Relaxed structures: CdPSe3 on GeI2

In the stack, the two sheets are strained by up to about 3% to share a cell.

The stack (Cd8Ge9I18P8Se24), relaxed in r2SCAN+rVV10:
67
Lattice="12.8657 0 0 -6.4329 11.1421 0 0 0 24.7377" pbc="T T F"
I 0.003 2.475 7.02
I 4.289 2.48 7.019
I 8.574 2.475 7.02
I -2.145 6.193 7.018
I 2.142 6.188 7.019
I 6.435 6.187 7.019
I -4.291 9.902 7.02
I 0.003 9.903 7.018
I 4.288 9.907 7.02
Ge 0.001 0 8.747
Ge 8.573 0.001 8.746
Ge 2.147 3.719 8.747
Ge 6.433 3.713 8.746
Ge -4.286 7.426 8.746
Ge 0.001 7.428 8.747
Ge 4.292 -0.001 8.754
Ge -2.147 3.717 8.754
Ge 4.285 7.423 8.753
I 2.151 1.231 10.478
I 6.428 1.234 10.486
I 10.72 1.248 10.477
I -0.005 4.949 10.481
I 8.586 4.945 10.477
I 4.285 4.962 10.479
I -2.147 8.676 10.473
I 2.152 8.658 10.474
I 6.429 8.664 10.485
Se 4.536 0.133 14.161
Se 10.971 0.129 14.173
Se 1.379 2.103 14.17
Se 7.823 2.103 14.169
Se -1.774 3.847 14.165
Se 4.662 3.839 14.176
Se 1.326 5.709 14.173
Se 7.745 5.714 14.18
Se -1.831 7.662 14.184
Se 4.595 7.669 14.164
Se -4.985 9.42 14.163
Se 1.439 9.426 14.183
P 0.309 3.888 14.828
P 6.744 3.884 14.83
P -2.905 9.455 14.827
P 3.526 9.454 14.83
Cd 0.312 0.17 15.907
Cd 6.744 0.171 15.907
Cd -2.904 5.74 15.908
Cd 3.528 5.742 15.907
Cd 3.527 2.026 16.021
Cd 9.959 2.027 16.02
Cd 0.31 7.597 16.023
Cd 6.742 7.598 16.021
P 0.307 3.885 17.1
P 6.742 3.884 17.101
P -2.907 9.455 17.1
P 3.524 9.454 17.1
Se 2.454 0.098 17.754
Se 8.888 0.098 17.756
Se -0.7 2.062 17.754
Se 5.734 2.06 17.755
Se 2.391 3.921 17.754
Se 8.825 3.922 17.755
Se -0.763 5.669 17.758
Se 5.669 5.668 17.756
Se -3.917 7.634 17.756
Se 2.517 7.632 17.757
Se -0.825 9.493 17.755
Se 5.609 9.491 17.753
